Relaxed point defects in Li13Zn11N12 (P3m1)

Each is one defect in a periodic cell, named by the atoms that it adds and removes. Nearby atoms may have rearranged, and its site needn't be the most stable one. Unless it was free, the lattice is the bulk crystal's, which may come from another functional.

One N vacancy (Li39N35Zn33), relaxed in r2SCAN:
107
Lattice="6.8595 0 -8.406 -3.4298 5.9405 -8.406 3.4298 5.9405 8.406" pbc="T T T"
N 3.446 5.979 -14.649
Li 0.042 5.945 -12.609
Li 3.444 5.971 -12.579
N 3.445 3.957 -11.909
N 5.16 6.947 -11.854
N 1.724 6.953 -11.887
Zn 5.154 4.904 -11.204
Zn 1.75 4.964 -11.201
Zn 3.402 7.972 -11.205
Li 4.952 6.824 -9.787
Li 1.778 6.901 -9.754
Li 3.431 4.03 -9.742
N 1.707 4.943 -9.121
N 5.162 4.952 -9.12
N 3.443 7.95 -9.118
Zn 1.714 2.996 -8.413
Zn 5.167 2.958 -8.413
Zn 0.027 5.922 -8.421
Li 3.389 5.931 -8.397
Zn 6.852 5.598 -8.309
Zn 4.852 9.088 -8.309
Li 6.859 1.909 -7.053
Li 1.777 4.986 -7.053
Li 3.43 1.98 -7.007
Li 4.958 4.966 -7.039
Li -1.794 5.085 -7.034
Li 3.353 7.784 -7.034
Li 0 7.921 -7.029
Li 5.251 11.044 -7.039
Li 6.86 7.921 -6.879
N 1.71 2.941 -6.31
N 5.122 2.989 -6.31
N -0.016 5.937 -6.3
N 6.849 5.973 -6.338
N 1.726 8.898 -6.3
N 5.178 8.904 -6.338
N 3.389 5.935 -6.243
Zn 0.005 3.923 -5.68
Zn 6.825 3.975 -5.68
Zn 3.459 9.924 -5.68
Zn 5.169 1.028 -5.575
Zn 3.385 3.963 -5.575
Zn 1.688 6.91 -5.594
Zn 5.078 6.908 -5.594
Zn -1.719 6.964 -5.594
Zn 6.873 9.969 -5.594
Li 1.698 2.932 -4.203
Li 5.12 3.004 -4.203
Li 8.495 3.043 -4.24
Li -0.024 5.836 -4.24
Li 3.396 5.937 -4.173
Li 6.838 5.962 -4.215
Li 1.818 8.943 -4.24
Li 5.174 8.919 -4.215
Li 8.566 8.881 -4.215
N 1.73 0.971 -3.481
N -0.013 3.927 -3.549
N 3.406 3.957 -3.481
N 6.837 3.988 -3.549
N 5.14 6.945 -3.503
N 8.564 6.919 -3.503
N 3.465 9.906 -3.549
N 1.693 6.936 -3.448
N 0.006 9.88 -3.448
Zn 0 7.921 -3.08
Zn -0.005 1.943 -2.795
Zn 1.684 4.901 -2.799
Zn 5.115 4.974 -2.795
Zn 8.53 4.966 -2.798
Zn 3.466 7.952 -2.798
Zn 1.773 10.889 -2.799
Zn 3.43 1.98 -2.744
Zn 6.86 7.921 -2.746
Li -0.01 3.886 -1.473
Li 6.8 4.006 -1.473
Li 3.499 9.93 -1.473
Li 1.903 6.817 -1.381
Li 0.004 10.121 -1.381
Li 1.658 0.95 -1.348
Li 3.424 4.03 -1.348
Li 5.084 6.897 -1.336
Li 8.634 6.895 -1.336
N -0.002 1.991 -0.715
N 3.43 1.98 -0.675
N 1.683 4.947 -0.712
N 5.155 4.947 -0.715
N 8.567 4.935 -0.714
N 3.42 7.935 -0.714
N 6.86 7.921 -0.685
N 1.734 10.865 -0.712
Li 0.012 0.04 0.009
Zn 1.685 2.957 -0.015
Zn 5.148 3.003 -0.015
Li 3.458 5.91 0.009
Zn 6.838 5.927 -0.007
Zn 2.015 9.075 0.097
Li 1.872 4.952 1.372
Li 5.083 4.986 1.353
Li 3.509 7.752 1.367
N 1.72 2.986 2.106
N 6.887 5.951 2.096
N 1.692 8.885 2.068
N 3.455 5.908 2.163
Zn 3.461 3.947 2.812
Zn 1.767 6.884 2.812
Zn 5.165 6.89 2.831
Li 3.449 5.913 4.233
